Relaxed surfaces of Sc3ZrO (Cm)

Miller indices refer to the conventional cell with roughly a = 10.3 Å, b = 6.5 Å, c = 5.7 Å, beta = 90.1°. A slab's termination, or an adsorbate's site, needn't be the most stable one. Unless it was free, the lattice is the bulk crystal's, which may come from another functional.

A (332) slab (16 O, 48 Sc and 16 Zr atoms, net moment 1.2 μB), relaxed in r2SCAN with the first 30 atoms held:
80
Lattice="6.1059 0 0 0.6759 20.4516 0 0 0 27.2967" pbc="T T F"
Zr 2.797 11.717 11.471
Sc 4.233 6.283 11.589
Sc 2.027 8.455 11.862
Sc 3.396 2.916 12.112
Sc 1.29 5.352 12.11
O 5.637 14.447 12.132
Sc 3.225 20.407 12.379
O 4.521 1.044 12.469
Sc 0.327 2.109 12.621
Zr 2.339 17.323 12.719
Zr 6.189 19.509 13.009
Sc 1.52 14.075 13.127
Sc 5.42 16.247 13.4
Sc 0.683 10.707 13.649
Sc 4.683 13.144 13.647
O 2.248 1.787 13.67
Sc 5.942 7.747 13.916
O 1.808 8.835 14.006
Sc 3.72 9.9 14.158
Zr 5.056 4.662 14.257
Zr 2.8 6.849 14.546
Sc 4.237 1.415 14.664
Sc 2.031 3.586 14.937
Sc 1.294 0.483 15.185
O 5.641 9.578 15.207
Sc 4.076 18.498 15.187
Sc 3.228 15.538 15.454
O 5.201 16.626 15.543
Sc 1.007 17.692 15.695
Zr 2.342 12.454 15.794
Sc 6.077 0.06 7.646
Sc 5.945 17.569 7.831
O 1.732 18.651 7.788
Sc 3.626 19.564 8.069
Zr 4.96 14.515 8.267
Zr 2.786 16.676 8.504
Sc 4.239 11.248 8.687
Sc 1.934 13.57 8.785
O 5.588 19.392 9.028
Sc 3.427 7.745 9.124
Sc 1.131 10.064 9.132
O 2.334 11.617 9.073
O 4.52 5.856 9.3
Sc 2.59 4.783 9.391
Sc 0.316 6.864 9.565
Zr 1.66 1.672 9.699
Zr 5.564 3.892 9.881
Sc 1.492 18.989 10.124
Sc 4.724 0.708 10.356
O 2.264 6.617 10.561
Sc 0.637 15.644 10.588
Sc 4.652 18.052 10.569
Sc 5.855 12.639 10.901
O 1.755 13.672 10.917
Sc 3.666 14.805 11.102
Zr 5.061 9.504 11.166
Zr 6.19 14.637 16.115
Sc 1.506 9.222 16.225
Sc 5.41 11.341 16.444
Sc 0.661 5.833 16.732
Sc 5.92 2.856 16.843
Sc 4.678 8.28 16.757
O 2.937 17.373 16.789
O 1.781 3.948 17.08
Sc 3.736 4.978 17.203
Zr 5.815 20.295 17.33
Zr 2.78 1.948 17.55
Sc 4.952 16.997 17.706
Sc 2.78 19.182 17.95
Sc 4.134 13.578 18.205
Sc 1.978 16.016 18.179
O 5.616 4.607 18.308
Sc 3.239 10.594 18.484
Sc 0.979 12.795 18.565
Zr 2.34 7.508 18.737
O 5.179 11.732 18.696
Zr 6.268 9.746 19.013
Sc 1.574 4.347 19.19
Sc 4.734 3.102 19.527
Sc 5.39 6.422 19.469

A (101) slab (20 O, 60 Sc and 20 Zr atoms), relaxed in r2SCAN with the first 38 atoms held:
100
Lattice="12.8606 0 0 -6.4444 11.8678 0 0 0 26.6718" pbc="T T F"
Sc 1.577 3.544 11.207
Sc 8.008 3.544 11.207
Sc -1.62 3.552 11.202
Sc 4.81 3.552 11.202
Zr -3.236 9.606 11.171
Zr 3.194 9.606 11.171
O 3.198 2.043 11.327
O 9.629 2.043 11.327
Sc 1.599 0.448 11.421
Sc 8.029 0.448 11.421
Sc 4.793 0.451 11.412
Sc 11.223 0.451 11.412
Zr -3.246 6.458 11.359
Zr 3.184 6.458 11.359
Sc -0.025 6.262 11.625
Sc 6.406 6.262 11.625
O -0.026 4.244 12.531
O 6.405 4.244 12.531
Sc 3.188 2.092 13.541
Sc 9.619 2.092 13.541
Zr -0.017 2.272 13.687
Zr 6.413 2.272 13.687
Sc -1.648 8.077 13.723
Sc 1.585 8.085 13.718
Sc 4.783 8.077 13.723
Sc 8.015 8.085 13.718
O -0.027 6.576 13.843
O 6.403 6.576 13.843
Sc -1.626 4.981 13.937
Sc 1.568 4.985 13.928
Sc 4.804 4.981 13.937
Sc 7.998 4.985 13.928
Zr -0.041 10.991 13.874
Zr 6.389 10.991 13.874
Sc -3.25 10.796 14.141
Sc 3.18 10.796 14.141
O -3.251 8.777 15.047
O 3.18 8.777 15.047
O -0.023 6.781 7.991
O 6.408 6.781 7.991
Zr 0.034 4.893 8.617
Zr 6.464 4.893 8.617
Sc 3.219 4.912 8.727
Sc 9.649 4.912 8.727
O -0.024 9.457 8.788
O 6.406 9.457 8.788
Sc -4.873 10.891 8.8
Sc -1.614 10.885 8.809
Sc 1.557 10.891 8.8
Sc 4.816 10.885 8.809
Sc -1.541 7.795 8.917
Sc 1.494 7.803 8.904
Sc 4.89 7.795 8.917
Sc 7.924 7.803 8.904
Zr -0.013 1.842 8.967
Zr 6.417 1.842 8.967
Sc 3.182 1.754 9.151
Sc 9.612 1.754 9.151
O -3.248 11.589 9.988
O 3.182 11.589 9.988
Sc -0.03 9.458 11.067
Sc 6.401 9.458 11.067
Sc -0.029 6.63 16.044
Sc 6.402 6.63 16.044
Sc 1.568 0.751 16.22
Sc 4.802 0.758 16.226
Sc 7.999 0.751 16.22
Sc 11.232 0.758 16.226
Zr -3.245 6.804 16.288
Zr 3.185 6.804 16.288
O -3.258 11.129 16.351
O 3.173 11.129 16.351
Zr 3.189 3.621 16.462
Zr 9.62 3.621 16.462
Sc -4.856 9.531 16.451
Sc -1.653 9.545 16.451
Sc 1.575 9.531 16.451
Sc 4.777 9.545 16.451
Sc -0.022 3.475 16.599
Sc 6.408 3.475 16.599
O -0.026 1.452 17.55
O 6.404 1.452 17.55
Sc -3.246 11.228 18.515
Sc 3.184 11.228 18.515
Sc -1.599 5.269 18.601
Sc 1.532 5.274 18.613
Sc 4.832 5.269 18.601
Sc 7.963 5.274 18.613
Zr -0.047 11.302 18.622
Zr 6.384 11.302 18.622
Zr -0.061 8.109 18.684
Zr 6.37 8.109 18.684
Sc 1.532 2.174 18.888
Sc 4.88 2.183 18.903
Sc 7.962 2.174 18.888
Sc 11.31 2.183 18.903
O -0.024 3.771 18.944
O 6.407 3.771 18.944
Sc -3.269 8.054 19.118
Sc 3.161 8.054 19.118

A (332) slab (16 O, 48 Sc and 16 Zr atoms, net moment 2.4 μB), relaxed in r2SCAN with the first 30 atoms held:
80
Lattice="6.1059 0 0 0.6759 20.4516 0 0 0 27.0511" pbc="T T F"
Zr 2.342 12.454 11.184
Zr 6.193 14.64 11.473
Sc 1.524 9.206 11.592
Sc 5.424 11.378 11.864
Sc 0.687 5.838 12.114
Sc 4.687 8.275 12.112
O 2.928 17.37 12.134
Sc 5.945 2.878 12.381
O 1.812 3.966 12.471
Sc 3.723 5.032 12.623
Zr 5.735 20.245 12.722
Zr 2.804 1.98 13.011
Sc 4.917 16.998 13.129
Sc 2.71 19.169 13.402
Sc 1.974 16.066 13.649
O 5.645 4.71 13.672
Sc 4.079 13.63 13.651
Sc 3.232 10.67 13.919
O 5.204 11.758 14.008
Sc 1.01 12.823 14.16
Zr 2.346 7.585 14.259
Zr 6.197 9.771 14.548
Sc 1.528 4.337 14.666
Sc 5.427 6.509 14.939
Sc 0.69 0.97 15.189
Sc 4.69 3.406 15.187
O 2.932 12.501 15.209
Sc 6.625 18.461 15.456
O 2.491 19.549 15.545
Sc 3.727 0.163 15.697
Sc 0.901 5.145 7.626
Sc 3.445 2.959 7.654
O 4.521 1.07 7.796
Sc 3.318 20.439 7.865
Sc 0.309 2.039 8.069
Zr 2.259 17.413 8.266
Zr 6.223 19.576 8.523
Sc 1.536 14.179 8.696
Sc 5.334 16.489 8.782
O 2.266 1.787 9.04
Sc 0.721 10.69 9.145
Sc 4.515 12.997 9.15
O 5.734 14.537 9.061
O 1.811 8.855 9.329
Sc 5.983 7.7 9.392
Sc 3.721 9.826 9.584
Zr 5.044 4.585 9.706
Zr 2.774 6.844 9.81
Sc 4.256 1.418 10.131
Sc 2.009 3.597 10.321
Sc 1.301 0.497 10.589
O 5.648 9.559 10.571
Sc 4.05 18.553 10.592
Sc 3.15 15.56 10.905
O 5.155 16.591 10.92
Sc 0.965 17.719 11.107
Zr 5.776 15.357 15.855
Zr 3.492 17.56 16.117
Sc 4.909 12.144 16.22
Sc 2.736 14.281 16.444
Sc 4.126 8.796 16.669
Sc 1.974 11.233 16.751
O 6.324 20.287 16.783
Sc 3.237 5.807 17.016
O 5.239 6.873 17.104
Sc 1.076 7.963 17.185
Zr 2.391 2.662 17.269
Zr 6.222 4.842 17.497
Sc 2.246 19.936 17.697
Sc 5.475 1.645 17.935
Sc 1.449 16.507 18.226
Sc 5.37 18.94 18.176
O 3.003 7.682 18.287
Sc 0.57 13.524 18.499
Sc 4.4 15.735 18.598
O 2.498 14.671 18.719
Zr 5.756 10.434 18.755
Zr 3.595 12.691 19.006
Sc 4.949 7.355 19.139
Sc 2.66 9.426 19.384

A (33-2) slab (16 O, 48 Sc and 16 Zr atoms, net moment 0.4 μB), relaxed in r2SCAN with the first 29 atoms held:
80
Lattice="6.1059 0 0 0.698 20.4227 0 0 0 27.0394" pbc="T T F"
Sc 1.298 11.606 11.459
Sc 5.953 17.076 11.6
Sc 2.038 14.917 11.842
Sc 6.106 0.008 12.12
O 4.525 8.912 12.119
Zr 2.811 18.03 12.142
Sc 0.841 2.958 12.381
O 4.958 1.899 12.471
Sc 3.037 0.814 12.631
Zr 1.663 6.062 12.701
Sc 4.003 3.827 12.999
Sc 2.552 9.298 13.14
Sc 4.744 7.138 13.381
O 1.125 1.133 13.658
Zr 5.517 10.252 13.681
Sc 3.403 12.653 13.66
Sc 4.244 15.602 13.921
O 2.256 14.544 14.011
Sc 6.44 13.458 14.17
Zr 5.067 18.707 14.241
Sc 1.301 16.472 14.538
Sc 5.258 1.519 14.679
Sc 2.042 19.783 14.921
Zr 2.117 2.473 15.221
Sc 6.109 4.874 15.199
O 4.528 13.778 15.198
Sc 0.844 7.824 15.46
O 4.961 6.765 15.55
Sc 3.04 5.68 15.71
Sc 3.383 2.866 7.648
Zr 5.99 0.747 7.789
O 2.285 4.805 7.825
Sc 4.202 5.858 7.9
Sc 0.361 3.74 8.087
Zr 5.205 8.927 8.284
Sc 1.254 6.656 8.354
Sc 5.924 12.196 8.668
Sc 2.112 9.844 8.786
O 4.522 4.055 9.05
O 1.701 11.762 9.121
Sc 0.653 15.582 9.117
Zr 2.992 13.344 9.188
O 5.648 17.444 9.351
Sc 1.474 18.56 9.394
Sc 3.732 16.399 9.616
Zr 1.752 1.247 9.711
Sc 4.679 19.342 9.699
Sc 2.548 4.44 10.129
Sc 4.781 2.294 10.302
Zr 5.541 5.406 10.599
Sc 3.424 7.752 10.581
O 1.808 16.697 10.57
O 2.283 9.688 10.905
Sc 4.303 10.716 10.89
Sc 0.347 8.563 11.101
Zr 5.096 13.844 11.19
Zr 1.68 10.913 15.843
Sc 3.978 8.682 16.067
Sc 2.559 14.148 16.218
Sc 4.739 11.999 16.417
Sc 3.368 17.49 16.668
O 1.125 6.017 16.757
Zr 5.538 15.076 16.808
Sc 3.519 0.048 16.989
O 2.217 19.406 17.108
Zr 4.378 3.19 17.236
Sc 6.387 18.293 17.192
Sc 0.641 0.958 17.549
Sc 5.212 6.394 17.711
Sc 1.326 4.22 17.889
Zr 2.089 7.395 18.184
Sc 6.035 9.736 18.235
O 4.481 18.623 18.275
Sc 0.805 12.732 18.424
Sc 3.043 10.536 18.595
O 4.95 11.581 18.711
Zr 1.729 15.844 18.727
Sc 3.971 13.49 19.057
Sc 2.53 18.87 19.146
Sc 4.818 16.843 19.331

A (132) slab (16 O, 48 Sc and 16 Zr atoms, net moment 1.6 μB), relaxed in r2SCAN with the first 29 atoms held:
80
Lattice="8.3955 0 0 -0.003 13.4736 0 0 0 28.4318" pbc="T T F"
Sc 2.379 4.097 11.89
Zr 2.473 0.818 11.986
O 7.968 10.159 12.148
Sc 4.964 5.932 12.209
Sc 5.156 2.828 12.446
O 6.322 12.223 12.591
Sc 7.562 8.087 12.721
Sc 7.91 4.911 13.016
Zr 1.644 10.11 13.111
Sc 1.932 6.794 13.306
Sc 4.354 12.06 13.587
Zr 4.447 8.782 13.683
O 1.55 4.649 13.845
Sc 6.942 0.421 13.906
Sc 7.131 10.791 14.143
O 8.3 6.712 14.289
Sc 1.144 2.577 14.418
Sc 1.489 12.874 14.713
Zr 3.622 4.6 14.808
Sc 3.909 1.284 15.003
Sc 6.331 6.55 15.284
Zr 6.425 3.272 15.38
O 3.524 12.613 15.542
Sc 0.521 8.385 15.604
Sc 0.713 5.281 15.84
O 1.882 1.202 15.986
Sc 3.119 10.54 16.115
Sc 3.467 7.364 16.41
Zr 5.596 12.563 16.505
Sc 1.667 11.109 7.672
Sc 1.849 7.903 8.095
Zr 4.161 12.996 8.11
Sc 4.323 9.792 8.233
Sc 6.583 1.504 8.445
Sc 1.027 3.866 8.737
O 3.972 7.7 8.676
Zr 6.872 11.825 8.707
O 0.064 2.131 8.799
Sc 1.225 0.409 9.083
O 2.313 9.73 9.173
Sc 3.667 5.721 9.379
Sc 3.89 2.433 9.687
Zr 6.116 7.651 9.666
Sc 6.379 4.45 10.033
Sc 0.352 9.605 10.219
O 6.032 2.246 10.346
Zr 0.587 6.359 10.396
Sc 2.945 11.423 10.484
Sc 3.178 8.353 10.794
O 4.359 4.261 10.86
Sc 5.566 0.12 11.012
Zr 8.148 2.1 11.209
Sc 5.906 10.404 11.31
Sc 8.313 12.324 11.588
Sc 5.888 9.276 16.757
Sc 8.334 1.009 16.996
O 5.47 7.103 17.235
Sc 2.505 2.894 17.298
Zr 0.039 11.168 17.252
Sc 2.724 13.274 17.553
Sc 5.109 5.032 17.82
O 3.831 9.156 17.765
Sc 5.454 1.908 18.091
Zr 7.555 7.004 18.112
Sc 7.909 3.743 18.25
Sc 1.827 9.015 18.591
Zr 1.942 5.614 18.806
O 7.546 1.644 18.949
Sc 4.456 10.915 18.967
Sc 4.624 7.664 19.194
O 5.934 3.726 19.408
O 0.468 10.446 19.423
Sc 6.949 13.074 19.405
Zr 1.287 1.618 19.796
Sc 7.242 9.444 19.889
Sc 1.568 11.982 20.093
Zr 4.09 0.381 20.411
Sc 4 3.546 20.362
Sc 6.824 5.42 20.462
Sc 6.702 2.229 20.843

A (310) slab (8 O, 24 Sc and 8 Zr atoms, net moment 0.1 μB), relaxed in r2SCAN with the first 14 atoms held:
40
Lattice="5.7583 0 0 0.0167 10.9419 0 0 0 27.1711" pbc="T T F"
O 1.793 5.904 11.712
Zr 5.447 2.433 12.031
Sc 0.97 7.902 12.058
O 1.815 9.917 12.402
Zr 3.762 6.445 12.74
Sc 2.658 1.021 12.832
Sc 0.975 5.088 13.577
Sc 0.03 10.557 13.594
Sc 2.662 9.151 14.346
Sc 3.719 3.73 14.459
O 1.787 0.242 14.759
Sc 0.964 2.239 15.105
Zr 5.457 7.712 15.078
O 1.808 4.254 15.449
Sc 5.681 0.06 7.736
Sc 2.583 9.598 8.387
Sc 3.677 4.019 8.5
O 1.679 0.627 8.645
Sc 0.993 2.629 9.134
Zr 5.423 8.214 9.115
O 1.913 4.622 9.338
Zr 3.677 1.196 9.697
Sc 2.685 6.64 9.838
Sc 0.06 5.288 10.514
Sc 0.919 10.739 10.594
Sc 2.673 3.823 11.358
Sc 3.706 9.377 11.366
Zr 3.707 0.797 15.856
Sc 2.669 6.328 15.888
Sc 0.023 4.914 16.598
Sc 0.958 10.31 16.583
Sc 2.658 3.463 17.323
Sc 3.737 9.031 17.53
O 1.822 5.518 17.834
Zr 5.406 2.077 17.98
Sc 1.142 7.602 18.3
O 1.906 9.577 18.418
Zr 3.873 6.034 18.645
Sc 2.369 0.617 18.843
Sc 0.935 4.598 19.475

A (13-2) slab (16 O, 48 Sc and 16 Zr atoms, net moment 3.6 μB), relaxed in r2SCAN with the first 28 atoms held:
80
Lattice="8.3902 0 0 0.0199 13.4912 0 0 0 28.4831" pbc="T T F"
Sc 0.038 1.167 11.961
Sc 6.008 9.396 12.222
Zr 5.889 12.723 12.313
O 0.409 3.33 12.503
Zr 3.427 7.522 12.588
Sc 3.26 10.663 12.787
O 2.071 1.276 12.929
Sc 0.831 5.423 13.078
Sc 6.794 3.372 13.442
Sc 0.505 8.567 13.366
Sc 6.463 6.682 13.657
Sc 4.024 1.42 13.918
Zr 3.904 4.747 14.009
O 6.835 8.845 14.199
Zr 1.462 13.038 14.284
Sc 1.275 2.687 14.483
O 0.106 6.791 14.625
Sc 7.256 10.938 14.774
Sc 6.91 0.591 15.062
Sc 4.829 8.887 15.138
Sc 4.498 12.197 15.353
Sc 2.059 6.935 15.614
Zr 1.939 10.263 15.705
O 4.85 0.869 15.895
Zr 7.867 5.062 15.98
Sc 7.7 8.202 16.179
O 6.532 12.306 16.321
Sc 5.271 2.962 16.47
Zr 0.957 4.355 7.758
Sc 0.907 7.592 7.914
Sc 6.961 2.541 8.019
Sc 4.245 0.419 8.359
Sc 6.571 5.591 8.366
Sc 4.09 3.724 8.592
Sc 1.776 11.753 8.762
Zr 1.52 1.727 8.997
O 4.483 5.794 9.127
Zr 7.354 9.665 9.213
O 8.291 11.491 9.287
Sc 7.191 13.177 9.512
O 6.054 3.746 9.55
Sc 4.739 7.828 9.714
Sc 2.464 5.836 10.027
Sc 4.512 11.031 10.015
Sc 1.985 9.038 10.437
Sc 7.976 3.902 10.535
Zr 7.98 7.111 10.641
O 2.361 11.247 10.704
Zr 5.41 1.992 10.808
Sc 5.284 5.155 11.145
O 4.059 9.239 11.209
Sc 2.841 13.392 11.34
Sc 0.329 11.423 11.6
Sc 2.489 3.054 11.673
Sc 4.965 6.107 16.742
Sc 2.815 0.94 16.838
Sc 2.503 4.223 17.093
Sc 0.067 12.467 17.307
Zr 8.352 2.315 17.591
O 2.895 6.399 17.631
Zr 5.921 10.558 17.69
Sc 5.676 0.211 17.877
O 4.557 4.345 18.044
Sc 3.403 8.476 18.062
Sc 0.872 6.423 18.438
Sc 2.91 11.648 18.467
Sc 6.544 4.45 18.899
Sc 0.644 9.794 18.861
Zr 6.346 7.844 19.037
Zr 3.892 2.523 19.304
O 0.811 11.904 19.328
Sc 3.843 5.778 19.541
O 2.68 9.825 19.512
O 7.9 3.082 19.742
Sc 1.393 0.367 19.824
Sc 7.167 11.987 20.13
Sc 1.273 3.763 20.232
Sc 6.684 1.607 20.396
Sc 4.42 9.92 20.511
Zr 4.387 13.288 20.658

A (011) slab (20 O, 60 Sc and 20 Zr atoms), relaxed in r2SCAN with the first 36 atoms held:
100
Lattice="13.498 0 0 -2.4406 13.2686 0 0 0 25.1109" pbc="T T F"
Sc 10.54 0.514 10.811
Sc 6.547 3.814 10.817
Sc 2.571 7.148 10.811
Sc -1.422 10.448 10.817
Zr 3.268 3.894 10.931
Zr 8.797 10.528 10.931
Sc 7.358 0.767 11.18
Sc -0.612 7.402 11.18
Zr 12.561 2.794 11.824
Sc 8.389 6.243 11.788
Zr 4.592 9.429 11.824
Sc 0.42 12.877 11.788
Sc 9.252 3.036 12.082
Sc 5.273 6.361 12.06
Sc 1.283 9.67 12.082
Sc 10.802 12.996 12.06
O 9.158 0.819 12.512
O 7.096 2.525 12.498
O 1.188 7.453 12.512
O -0.873 9.16 12.498
Sc 5.018 1.994 12.955
Sc 1.025 5.294 12.961
Sc 10.546 8.628 12.955
Sc 6.553 11.928 12.961
Zr 11.244 5.373 13.075
Zr 3.275 12.007 13.075
Sc 1.835 2.247 13.323
Sc 7.364 8.881 13.323
Sc 10.836 1.088 13.931
Sc 2.867 7.722 13.931
Zr 7.038 4.274 13.968
Zr -0.931 10.908 13.968
Sc 7.72 1.207 14.204
Sc 3.73 4.516 14.226
Sc -0.25 7.841 14.204
Sc 9.259 11.15 14.226
Sc 6.013 3.243 7.581
Sc 11.541 9.877 7.581
Sc 12.018 6.299 7.686
Zr 2.058 6.544 7.728
Sc 4.049 12.934 7.686
Zr 7.587 13.179 7.728
Sc 2.758 3.349 7.98
Sc 8.287 9.983 7.98
O 12.221 4.434 8.435
O 10.121 6.181 8.396
O 4.252 11.068 8.435
O 2.152 12.815 8.396
Sc 12.107 2.359 8.689
Sc 8.105 5.763 8.673
Sc 4.138 8.994 8.689
Sc 0.136 12.398 8.673
Zr 8.532 2.081 8.798
Zr 0.563 8.715 8.798
Sc 4.862 5.858 9.047
Sc 10.39 12.492 9.047
Zr 4.593 1.361 9.624
Zr 10.121 7.995 9.624
Sc 0.415 4.742 9.661
Sc 5.944 11.377 9.661
Sc 10.732 4.808 9.939
Sc 2.763 11.443 9.939
Sc 1.313 1.596 10.111
Sc 6.842 8.231 10.111
O 12.627 1.042 10.317
O 6.724 5.986 10.314
O 4.658 7.677 10.317
O -1.246 12.62 10.314
O 3.641 2.287 14.716
O 1.588 4.017 14.672
O 9.17 8.921 14.716
O 7.117 10.651 14.672
Sc 3.477 0.148 15.031
Sc -0.473 3.471 15.014
Sc 9.006 6.783 15.031
Sc 5.055 10.105 15.014
Zr 0.149 0.23 15.255
Zr 5.677 6.864 15.255
Sc 9.797 3.711 15.488
Sc 1.827 10.345 15.488
Zr 1.645 5.873 16.029
Zr 7.173 12.507 16.029
Sc 5.41 2.677 16.05
Sc 10.939 9.311 16.05
Sc 2.177 2.676 16.333
Sc 7.706 9.31 16.333
O 11.638 3.706 16.573
O 9.535 5.525 16.618
Sc 11.612 5.801 16.576
O 3.668 10.341 16.573
O 1.566 12.159 16.618
Sc 3.643 12.435 16.576
Sc 7.591 5.07 17.125
Sc -0.378 11.705 17.125
Zr 8.208 1.66 17.188
Sc 11.606 1.793 17.201
Zr 0.239 8.294 17.188
Sc 3.636 8.428 17.201
Sc 4.207 5.161 17.503
Sc 9.736 11.795 17.503
